Relaxed structures from a DFT study of interstitial H near the interface of amorphous HfO2 on amorphous InGaZnO4

They can include metastable forms and reference structures, such as a clean host or a free molecule. Learned potentials proposed many of the starting structures, and made any amorphous part.

A periodic cell (Ga20HHf40In20O160Zn20, charge -1), relaxed in r2SCAN:
261
Lattice="11 0 0 0 11 0 0 0 26.3517" pbc="T T T"
O 7.896 1.034 0.038
O 6.072 8.361 0.073
In 1.724 9.275 0.269
O 4.361 5.678 0.389
O 5.162 0.061 0.46
Ga 0.853 4.326 0.704
O 3.457 8.239 0.652
O 10.317 5.538 0.801
In 9.537 2.155 0.934
Zn 5.227 2.026 1.011
O 0.239 7.9 1.108
O 7.599 9.784 1.512
Zn 6.974 7.489 1.606
O 7.168 5.422 1.694
O 0.723 10.27 1.826
In 1.852 1.025 1.938
In 4.842 9.558 1.851
In 9.675 9.56 1.876
O 0.711 2.821 1.95
O 1.828 5.358 1.955
Zn 7.276 0.599 2.099
O 3.638 2.136 2.175
Ga 8.992 5.504 2.208
In 3.659 6.556 2.213
O 8.803 7.464 2.241
O 6.644 2.424 2.311
Ga 0.687 6.77 2.507
O 9.274 0.799 2.626
O 9.214 3.648 2.638
O 5.36 7.739 2.779
O 3.181 10.431 2.819
Zn 2.964 3.751 2.921
Zn 6.225 4.194 2.977
O 2.022 7.832 3.117
O 4.503 4.884 3.424
O 5.828 10.863 3.391
O 10.447 5.928 3.602
Ga 1.596 9.605 3.601
Zn 4.204 0.925 3.724
In 0.095 3.835 3.795
Zn 8.169 2.459 3.904
O 10.359 9.269 3.919
O 1.207 0.605 4.082
O 7.659 6.004 4.502
In 9.123 7.6 4.52
In 10.178 0.359 4.619
O 1.983 4.012 4.572
In 5.774 7.214 4.781
O 7.3 8.677 4.949
Ga 6.816 10.4 4.853
O 6.739 3.316 4.981
O 3.656 6.797 4.965
O 8.145 0.714 5.208
O 10.166 2.631 5.192
O 3.704 1.738 5.38
O 2.056 9.427 5.447
In 3.664 4.774 5.574
Ga 7.268 4.835 5.879
In 2.001 0.634 6.109
Zn 5.384 2.207 6.074
Ga 2.989 7.999 6.144
O 5.951 0.109 6.33
O 5.648 5.623 6.329
O 9.922 7.537 6.47
O 10.952 10.758 6.513
O 4.758 8.476 6.703
Zn 0.383 8.819 6.801
Ga 10.612 3.074 6.945
Ga 7.718 1.005 7.085
O 0.074 4.789 7.406
O 8.336 4.914 7.381
O 1.822 7.46 7.446
Ga 4.864 10.148 7.477
O 0.973 1.942 7.629
O 3.266 4.492 7.608
Ga 9.76 6.117 7.584
O 6.441 2.279 7.69
Zn 5.559 6.976 7.742
O 3.129 10.733 7.72
O 9.169 2.192 7.77
O 8.447 10.61 8.05
Zn 1.735 5.62 8.092
In 10.373 0.429 8.475
O 7.202 7.284 8.705
In 7.771 3.505 8.917
O 0.575 9.568 8.861
O 5.728 10.415 9.062
Zn 2.011 2.287 9.178
Ga 4.186 4.537 9.28
O 4.5 6.458 9.27
O 10.265 6.682 9.332
In 7.565 9.211 9.274
Ga 2.365 10.005 9.264
Zn 5.481 1.395 9.424
O 3.919 2.666 9.573
O 6.065 4.489 10.046
O 3.632 8.912 10.017
O 2.401 5.39 10.135
Ga 10.895 8.337 10.076
O 2.153 0.467 10.318
O 7.138 1.999 10.271
O 10.029 0.968 10.464
Ga 3.145 7.145 10.542
O 9.036 3.978 10.557
In 6.325 6.599 10.556
O 9.275 9.03 10.635
Ga 9.638 5.697 10.776
O 1.313 2.741 10.979
O 1.389 7.903 11.087
O 6.486 8.771 11.128
Ga 4.915 9.845 11.102
In 8.19 0.589 11.327
O 5.097 0.667 11.345
Zn 0.613 0.621 11.55
In 3.399 1.815 11.579
Ga 1.703 4.399 11.641
O 8.18 6.411 11.641
Zn 6.686 3.308 11.705
O 0.001 5.214 11.918
O 4.539 6.75 11.905
O 3.494 3.896 12.153
In 9.82 3.175 12.376
In 8.555 8.426 12.558
O 0.327 9.983 12.602
O 4.212 9.405 12.787
O 7.881 2.135 12.891
Ga 4.444 5.219 12.884
Ga 1.05 8.335 12.958
O 8.125 10.496 13.08
O 10.768 1.575 13.248
O 6.165 4.503 13.169
O 2.68 1.028 13.366
O 10.389 7.49 13.365
Zn 5.494 8.207 13.446
O 2.008 6.707 13.464
O 1.216 3.935 13.607
Zn 7.764 5.766 13.66
O 7.195 7.598 13.86
Zn 10.199 10.724 13.91
O 9.393 4.564 13.966
Hf 0.214 5.715 14.094
Zn 3.266 10.313 14.143
Hf 1.427 2.134 14.443
Hf 7.432 0.973 14.629
O 4.241 5.507 14.726
O 1.84 8.857 14.767
O 5.659 2.255 15.083
Hf 2.976 7.129 15.27
O 4.707 8.196 15.324
Hf 5.672 4.239 15.369
O 8.971 10.888 15.432
O 0.681 0.331 15.543
O 7.345 5.198 15.645
O 8.448 2.365 15.723
O 6.09 10.835 15.736
O 1.642 5.646 15.837
O 2.891 2.616 15.855
O 10.186 6.028 15.884
O 0.128 2.809 15.957
O 3.364 10.713 16.061
Hf 9.17 4.285 16.162
Hf 4.51 1.256 16.509
Hf 10.02 1.169 16.575
Hf 1.301 9.746 16.692
Hf 5.828 9.041 16.751
O 7.503 8.05 16.941
O 10.783 8.285 17.117
O 2.391 7.863 17.153
O 5.412 4.3 17.334
Hf 1.751 3.382 17.448
Hf 0.566 6.425 17.409
O 10.86 4.365 17.647
O 10.476 10.627 17.84
O 8.29 4.634 17.945
O 5.081 7.423 17.934
O 5.862 1.496 18.038
Hf 9.032 8.778 18.134
Hf 6.731 6.121 18.173
O 9.321 1.981 18.319
O 3.471 2.277 18.26
O 2.251 10.298 18.341
O 2.074 5.184 18.532
O 5.094 9.951 18.513
O 7.94 10.421 18.567
O 1.027 2.033 18.677
Hf 3.526 8.539 18.988
Hf 5.246 3.211 19.086
O 8.105 7.21 19.217
Hf 9.82 3.775 19.28
O 10.572 6.194 19.302
Hf 6.314 0.25 19.745
Hf 9.67 0.425 19.658
Hf 2.543 0.855 19.663
O 5.805 5.285 19.727
O 1.657 7.833 19.71
O 9.973 9.033 19.964
O 6.817 2.557 20.193
Hf 1.365 5.834 20.345
O 4.558 1.325 20.4
O 3.895 3.985 20.547
O 8.611 4.778 20.491
O 0.547 0.226 20.618
O 4.252 7.63 20.644
O 3.008 9.966 20.616
H 3.04 3.537 20.717
O 0.424 4.076 20.703
O 9.685 2.229 20.79
O 8.094 0.191 20.929
Hf 9.249 6.662 20.907
Hf 0.775 9.166 21.058
O 2.314 2.12 21.361
O 5.98 9.924 21.432
Hf 4.658 5.795 21.597
Hf 7.587 3.559 21.77
O 0.138 7.043 21.75
Hf 0.387 2.278 21.877
O 7.928 7.812 21.866
O 2.536 5.96 21.964
Hf 4.179 9.203 22.242
O 6.483 5.182 22.265
Hf 4.186 2.191 22.397
Hf 7.91 9.771 22.391
O 10.091 9.566 22.546
O 2.08 8.698 22.595
O 8.92 5.55 22.823
O 4.023 0.198 22.862
O 6.181 2.402 22.862
O 5.084 7.352 23.038
O 4.126 4.215 23.11
O 8.719 2.87 23.311
O 0.621 0.816 23.423
O 0.41 3.404 23.517
Hf 1.509 6.972 23.454
Hf 7.248 6.698 23.553
O 8.511 0.078 24.002
O 7.231 8.747 24.087
O 3.299 2.082 24.319
Hf 9.664 4.421 24.402
Hf 10.401 10.406 24.38
O 3.98 9.223 24.486
O 6.108 0.304 24.569
Hf 7.307 1.99 24.618
O 0.077 6.021 24.579
O 2.959 6.303 24.642
Hf 4.113 0.178 24.932
O 5.879 5.804 24.851
O 0.612 8.612 24.878
Hf 1.188 2.033 25.001
Hf 3.972 4.32 25.113
O 8.488 6.34 25.203
Hf 4.581 7.381 25.339
O 8.197 3.62 25.638
O 5.547 3.054 25.711
Hf 7.265 10.005 25.782
O 10.788 0.778 25.89
O 10.726 3.293 25.902
Hf 10.142 7.263 25.877
O 9.294 9.232 25.888
O 2.233 3.691 25.959
O 2.362 0.353 26.101
Zn 6.759 4.79 26.285

A periodic cell (Ga20HHf40In20O160Zn20, charge +1), relaxed in HSE06:
261
Lattice="11 0 0 0 11 0 0 0 26.3517" pbc="T T T"
O 7.912 1.057 0.062
O 6.067 8.399 0.105
In 1.712 9.301 0.274
O 4.351 5.716 0.407
O 5.171 0.086 0.497
Ga 0.872 4.327 0.711
O 3.439 8.271 0.663
O 10.377 5.587 0.846
In 9.569 2.133 0.928
Zn 5.224 2.045 1.017
O 0.193 7.955 1.127
O 7.667 9.784 1.508
Zn 6.971 7.47 1.596
O 7.182 5.407 1.687
In 4.844 9.555 1.836
In 1.877 1.026 1.939
In 9.697 9.525 1.886
O 0.732 10.286 1.864
O 0.759 2.831 1.979
O 1.84 5.362 1.971
Zn 7.274 0.593 2.069
O 3.639 2.139 2.207
Ga 9.004 5.498 2.2
In 3.641 6.582 2.198
O 8.78 7.438 2.303
O 6.612 2.412 2.373
Ga 0.657 6.76 2.473
O 9.238 3.657 2.626
O 9.257 0.865 2.672
O 5.349 7.735 2.776
O 3.2 10.43 2.825
Zn 2.956 3.766 2.911
Zn 6.212 4.207 2.956
O 1.991 7.822 3.103
O 5.856 10.833 3.394
O 4.499 4.891 3.461
O 10.459 5.914 3.615
Ga 1.631 9.604 3.583
Zn 4.238 0.918 3.713
In 0.101 3.84 3.789
Zn 8.165 2.443 3.86
O 10.295 9.276 3.934
O 1.216 0.598 4.101
O 7.644 5.984 4.537
In 9.1 7.582 4.518
In 10.189 0.355 4.606
O 1.987 4.013 4.581
In 5.778 7.184 4.751
O 3.671 6.841 4.949
Ga 6.837 10.372 4.852
O 6.771 3.281 5.023
O 7.275 8.64 4.972
O 8.171 0.662 5.239
O 10.197 2.636 5.188
O 3.739 1.69 5.397
O 2.054 9.425 5.43
In 3.618 4.847 5.551
Ga 7.247 4.815 5.901
In 2.015 0.608 6.093
Zn 5.429 2.152 6.066
Ga 2.995 8.02 6.138
O 5.971 0.08 6.329
O 5.624 5.613 6.308
O 9.907 7.487 6.457
O 10.955 10.734 6.499
O 4.746 8.472 6.719
Zn 0.371 8.783 6.766
Ga 10.627 3.04 6.939
Ga 7.732 0.967 7.092
O 0.059 4.753 7.426
O 8.316 4.889 7.401
O 1.808 7.424 7.384
Ga 4.867 10.142 7.473
O 0.991 1.912 7.595
O 3.28 4.506 7.564
Ga 9.752 6.081 7.583
O 6.469 2.242 7.7
Zn 5.539 6.964 7.731
O 3.125 10.701 7.701
O 9.187 2.161 7.765
Zn 1.73 5.604 8.089
O 8.446 10.587 8.076
In 10.382 0.378 8.437
O 7.167 7.287 8.699
O 0.58 9.53 8.834
In 7.791 3.454 8.926
O 5.738 10.408 9.039
Zn 2.022 2.257 9.154
Ga 4.191 4.533 9.253
O 4.493 6.433 9.259
O 10.227 6.662 9.326
In 7.543 9.195 9.269
Ga 2.359 9.992 9.256
Zn 5.492 1.385 9.447
O 3.926 2.682 9.543
O 6.093 4.481 10
O 3.619 8.903 10.012
O 2.382 5.395 10.103
Ga 10.88 8.32 10.056
O 2.143 0.468 10.273
O 7.161 1.962 10.287
O 10.074 0.909 10.397
In 6.307 6.599 10.546
Ga 3.139 7.134 10.537
O 8.992 3.963 10.605
O 9.261 9.015 10.596
Ga 9.603 5.689 10.781
O 1.343 2.747 10.941
O 1.373 7.899 11.058
O 6.472 8.778 11.091
Ga 4.899 9.835 11.107
O 5.024 0.662 11.299
In 8.31 0.682 11.371
Zn 0.634 0.63 11.546
In 3.376 1.844 11.559
Ga 1.689 4.404 11.618
O 8.153 6.429 11.615
Zn 6.752 3.364 11.693
O 10.984 5.209 11.895
O 4.529 6.736 11.865
O 3.472 3.917 12.142
In 9.845 3.249 12.462
In 8.564 8.455 12.53
O 0.3 9.976 12.569
O 4.227 9.415 12.794
O 7.918 2.182 12.896
Ga 4.435 5.231 12.881
Ga 1.038 8.34 12.939
O 8.097 10.521 13.02
O 10.772 1.59 13.199
O 6.156 4.531 13.152
O 2.648 1.042 13.323
O 10.376 7.497 13.327
O 2 6.729 13.442
Zn 5.523 8.274 13.504
O 1.168 3.938 13.589
Zn 7.742 5.807 13.683
O 7.226 7.649 13.837
Zn 10.265 10.741 13.941
O 9.385 4.621 13.977
Hf 0.218 5.746 14.1
Zn 3.25 10.34 14.131
Hf 1.433 2.144 14.453
Hf 7.428 0.996 14.631
O 4.241 5.538 14.71
O 1.833 8.876 14.746
O 5.66 2.28 15.094
Hf 2.976 7.17 15.259
O 4.719 8.218 15.347
Hf 5.658 4.263 15.383
O 8.966 10.916 15.394
O 0.662 0.336 15.508
O 7.338 5.205 15.634
O 8.45 2.387 15.717
O 6.091 10.854 15.736
O 2.888 2.636 15.845
O 1.637 5.698 15.81
O 10.19 6.044 15.885
O 0.136 2.806 15.957
O 3.342 10.754 16.045
Hf 9.158 4.313 16.174
Hf 4.519 1.267 16.518
Hf 10.007 1.186 16.569
Hf 1.311 9.764 16.7
Hf 5.847 9.057 16.78
O 7.514 8.056 16.966
O 2.4 7.894 17.14
O 10.795 8.297 17.128
O 5.417 4.328 17.343
Hf 0.571 6.435 17.407
Hf 1.753 3.387 17.457
O 10.862 4.375 17.638
O 10.488 10.646 17.818
O 5.867 1.516 18.049
O 8.294 4.665 17.951
O 5.099 7.452 17.955
Hf 9.047 8.788 18.149
O 3.48 2.287 18.249
Hf 6.74 6.145 18.21
O 9.335 1.993 18.312
O 2.261 10.312 18.346
O 2.065 5.2 18.516
O 5.097 9.979 18.512
O 7.952 10.432 18.566
O 1.043 2.056 18.699
Hf 3.535 8.56 19.002
Hf 5.245 3.226 19.094
O 8.125 7.23 19.244
Hf 9.839 3.778 19.285
O 10.584 6.202 19.31
Hf 6.329 0.273 19.75
Hf 9.69 0.427 19.656
Hf 2.556 0.869 19.671
O 5.813 5.292 19.747
O 1.674 7.841 19.712
O 9.998 9.093 19.961
O 6.809 2.569 20.212
Hf 1.373 5.843 20.342
O 4.562 1.346 20.407
O 3.889 4.014 20.541
O 8.63 4.776 20.502
O 0.572 0.244 20.63
O 3.018 9.977 20.621
H 3.052 3.55 20.734
O 0.432 4.087 20.715
O 4.261 7.647 20.659
O 9.72 2.225 20.77
O 8.109 0.198 20.926
Hf 9.26 6.657 20.92
Hf 0.797 9.179 21.057
O 2.332 2.137 21.374
O 5.996 9.942 21.438
Hf 4.658 5.81 21.607
O 0.151 7.06 21.746
Hf 7.572 3.586 21.775
Hf 0.403 2.279 21.872
O 7.954 7.822 21.887
O 2.541 5.97 21.967
Hf 4.195 9.215 22.247
O 6.482 5.208 22.283
Hf 4.194 2.192 22.412
Hf 7.917 9.783 22.389
O 2.093 8.709 22.599
O 10.098 9.583 22.56
O 8.916 5.559 22.835
O 4.046 0.208 22.884
O 6.192 2.418 22.89
O 4.131 4.215 23.119
O 5.091 7.372 23.051
O 8.734 2.874 23.279
O 0.63 0.83 23.44
Hf 1.528 6.982 23.444
O 0.412 3.398 23.534
Hf 7.25 6.717 23.562
O 8.515 0.098 24.016
O 7.235 8.766 24.096
O 3.301 2.08 24.339
Hf 9.686 4.414 24.371
Hf 10.414 10.419 24.376
O 3.988 9.239 24.499
O 6.119 0.319 24.607
Hf 7.34 1.984 24.6
O 0.09 6.029 24.569
O 2.973 6.321 24.648
Hf 4.129 0.188 24.948
O 5.88 5.835 24.873
O 0.632 8.629 24.895
Hf 1.2 2.052 25.005
Hf 3.98 4.346 25.116
O 8.504 6.361 25.219
Hf 4.578 7.405 25.345
O 8.212 3.625 25.595
O 5.542 3.095 25.749
Hf 7.296 10.011 25.782
O 10.806 0.793 25.908
O 10.729 3.312 25.934
Hf 10.161 7.273 25.853
O 9.313 9.238 25.869
O 2.245 3.703 25.968
O 2.374 0.353 26.138
Zn 6.785 4.782 26.261

A periodic cell (Ga20HHf40In20O160Zn20, charge +1), relaxed in HSE06:
261
Lattice="11 0 0 0 11 0 0 0 26.3517" pbc="T T T"
O 7.923 1.084 0.054
O 6.079 8.419 0.118
In 1.734 9.327 0.267
O 4.385 5.731 0.438
O 5.208 0.091 0.476
Ga 0.869 4.334 0.718
O 3.453 8.29 0.668
In 9.596 2.125 0.926
O 10.395 5.603 0.878
Zn 5.244 2.032 1.016
O 0.206 7.974 1.136
O 7.684 9.803 1.516
Zn 6.98 7.478 1.6
O 7.197 5.415 1.693
In 4.86 9.572 1.823
In 1.896 1.039 1.928
In 9.714 9.535 1.888
O 0.751 10.3 1.865
O 0.754 2.83 1.978
O 1.852 5.365 1.979
Zn 7.29 0.606 2.075
O 3.655 2.152 2.21
Ga 9.013 5.506 2.224
In 3.646 6.608 2.204
O 8.787 7.446 2.313
O 6.619 2.418 2.386
Ga 0.663 6.765 2.474
O 9.248 3.664 2.638
O 9.27 0.876 2.679
O 5.36 7.751 2.783
O 3.216 10.444 2.822
Zn 2.97 3.786 2.901
Zn 6.212 4.214 2.933
O 1.999 7.828 3.111
O 5.867 10.842 3.4
O 4.515 4.899 3.471
O 10.472 5.923 3.632
Ga 1.649 9.616 3.579
Zn 4.249 0.929 3.716
In 0.112 3.842 3.793
Zn 8.172 2.452 3.861
O 10.302 9.282 3.938
O 1.229 0.599 4.108
O 7.659 5.98 4.543
In 9.11 7.589 4.524
In 10.2 0.358 4.609
O 2.001 4.008 4.58
In 5.789 7.175 4.748
Ga 6.845 10.366 4.854
O 6.788 3.266 5.046
O 3.681 6.837 4.955
O 7.281 8.635 4.985
O 8.182 0.651 5.249
O 10.211 2.633 5.193
O 3.751 1.686 5.408
O 2.068 9.426 5.432
In 3.632 4.839 5.55
Ga 7.257 4.81 5.905
In 2.026 0.605 6.096
Zn 5.443 2.146 6.071
Ga 3.002 8.017 6.138
O 5.982 0.068 6.34
O 5.633 5.607 6.312
O 9.911 7.484 6.469
O 10.963 10.725 6.505
O 4.749 8.463 6.734
Zn 0.378 8.777 6.764
Ga 10.633 3.032 6.944
Ga 7.737 0.953 7.096
O 0.066 4.745 7.433
O 8.322 4.879 7.412
O 1.815 7.42 7.386
Ga 4.874 10.133 7.48
O 0.997 1.903 7.603
O 3.289 4.502 7.567
Ga 9.758 6.072 7.587
O 6.472 2.224 7.716
Zn 5.537 6.952 7.736
O 3.133 10.697 7.71
O 9.194 2.149 7.77
Zn 1.738 5.598 8.083
O 8.447 10.577 8.092
In 10.388 0.366 8.437
O 7.169 7.269 8.706
O 0.583 9.515 8.844
In 7.797 3.437 8.93
O 5.736 10.388 9.057
Zn 2.02 2.241 9.164
Ga 4.192 4.517 9.257
O 4.499 6.416 9.274
O 10.233 6.645 9.336
In 7.546 9.176 9.274
Ga 2.364 9.975 9.255
Zn 5.497 1.374 9.451
O 3.924 2.668 9.552
O 6.094 4.459 10.013
O 3.617 8.883 10.019
O 2.386 5.378 10.114
Ga 10.884 8.304 10.063
O 2.146 0.447 10.281
O 7.17 1.942 10.293
O 10.08 0.886 10.401
Ga 3.143 7.116 10.549
O 9 3.942 10.609
In 6.313 6.575 10.55
O 9.261 8.991 10.605
Ga 9.609 5.668 10.785
O 1.341 2.727 10.955
O 1.371 7.874 11.073
O 6.474 8.755 11.101
Ga 4.904 9.825 11.1
O 5.031 0.653 11.307
In 8.315 0.656 11.371
Zn 0.635 0.584 11.548
In 3.374 1.822 11.564
Ga 1.689 4.385 11.623
O 8.156 6.401 11.622
Zn 6.75 3.337 11.698
O 10.982 5.183 11.912
O 4.534 6.713 11.886
O 3.466 3.892 12.16
In 9.837 3.226 12.465
In 8.556 8.418 12.532
O 0.287 9.942 12.579
O 4.231 9.402 12.786
O 7.912 2.152 12.902
Ga 4.444 5.197 12.89
Ga 1.028 8.307 12.949
O 8.107 10.492 13.022
O 10.741 1.547 13.196
O 6.165 4.502 13.168
O 2.626 0.998 13.313
O 1.991 6.685 13.445
O 10.37 7.463 13.352
Zn 5.512 8.228 13.473
O 1.151 3.899 13.604
Zn 7.739 5.777 13.71
O 7.217 7.613 13.843
Zn 10.223 10.693 13.935
O 9.376 4.59 13.998
Hf 0.217 5.71 14.116
Zn 3.261 10.308 14.139
Hf 1.394 2.085 14.426
Hf 7.417 0.962 14.63
O 4.235 5.493 14.72
O 1.834 8.844 14.744
O 5.648 2.245 15.1
Hf 2.972 7.134 15.246
O 4.705 8.181 15.317
Hf 5.655 4.225 15.403
O 8.946 10.871 15.403
O 0.651 0.302 15.522
O 8.436 2.343 15.719
O 7.339 5.167 15.687
O 6.077 10.817 15.728
O 2.849 2.531 15.833
O 1.642 5.672 15.833
O 10.197 5.992 15.916
O 0.095 2.777 15.951
O 3.348 10.692 16.064
Hf 9.18 4.249 16.187
Hf 4.533 1.223 16.535
Hf 9.995 1.133 16.577
Hf 1.328 9.734 16.705
Hf 5.812 9.021 16.765
O 7.495 8.055 16.959
O 2.379 7.828 17.145
O 10.777 8.269 17.107
O 5.33 4.29 17.342
Hf 1.745 3.227 17.427
Hf 0.565 6.446 17.411
O 0.002 4.354 17.693
O 10.462 10.592 17.84
O 5.059 7.384 17.918
O 5.856 1.467 18.045
O 8.35 4.643 17.956
Hf 6.754 6.11 18.153
Hf 9.035 8.775 18.15
O 9.359 2.017 18.291
O 3.472 2.272 18.264
H 3.17 5.499 18.317
O 2.261 10.239 18.36
O 2.287 5.167 18.535
O 5.113 9.921 18.512
O 1.034 1.874 18.596
O 7.977 10.428 18.585
Hf 3.55 8.53 19.037
Hf 5.232 3.197 19.166
O 8.116 7.186 19.203
Hf 9.865 3.81 19.306
O 10.618 6.133 19.314
Hf 9.678 0.461 19.64
Hf 2.58 0.822 19.693
O 5.845 5.282 19.688
O 1.683 7.77 19.712
Hf 6.331 0.256 19.761
O 9.983 8.888 19.986
O 6.861 2.505 20.173
O 4.576 1.284 20.371
O 8.663 4.79 20.537
Hf 1.355 5.844 20.478
O 0.517 0.166 20.612
O 3.028 9.938 20.62
O 9.739 2.236 20.747
O 0.513 4.031 20.658
O 4.259 7.586 20.664
O 4.175 3.837 20.795
O 8.135 0.187 20.936
Hf 9.246 6.715 20.906
Hf 0.773 9.145 21.064
O 2.287 1.984 21.377
O 6.006 9.929 21.441
Hf 4.682 5.722 21.623
Hf 7.547 3.562 21.743
O 0.17 7.001 21.767
Hf 0.407 2.248 21.885
O 7.918 7.84 21.872
O 2.55 5.95 22.037
Hf 4.141 2.336 22.331
O 6.525 5.224 22.281
Hf 4.199 9.23 22.27
Hf 7.911 9.789 22.401
O 2.082 8.703 22.596
O 10.11 9.545 22.57
O 4.061 0.23 22.848
O 6.176 2.444 22.879
O 8.955 5.645 22.857
O 5.099 7.393 23.093
O 8.735 2.896 23.236
O 4.16 4.293 23.22
O 0.612 0.83 23.449
O 0.422 3.41 23.515
Hf 1.547 7.001 23.514
Hf 7.26 6.736 23.573
O 8.536 0.116 24.009
O 7.259 8.779 24.115
O 3.264 2.113 24.294
Hf 9.693 4.432 24.341
Hf 10.414 10.42 24.384
O 3.984 9.273 24.5
O 6.14 0.329 24.584
Hf 7.336 2.007 24.576
O 0.102 6.033 24.601
O 2.968 6.362 24.723
Hf 4.141 0.246 24.881
O 5.899 5.859 24.892
O 0.645 8.63 24.905
Hf 1.213 2.066 25.004
Hf 4.002 4.369 25.188
O 8.505 6.374 25.253
Hf 4.604 7.439 25.335
O 8.213 3.647 25.549
O 5.552 3.087 25.753
Hf 7.297 10.04 25.794
O 10.824 0.793 25.919
O 10.729 3.329 25.925
Hf 10.163 7.28 25.875
O 9.323 9.252 25.883
O 2.252 3.701 25.997
O 2.397 0.381 26.123
Zn 6.831 4.816 26.254
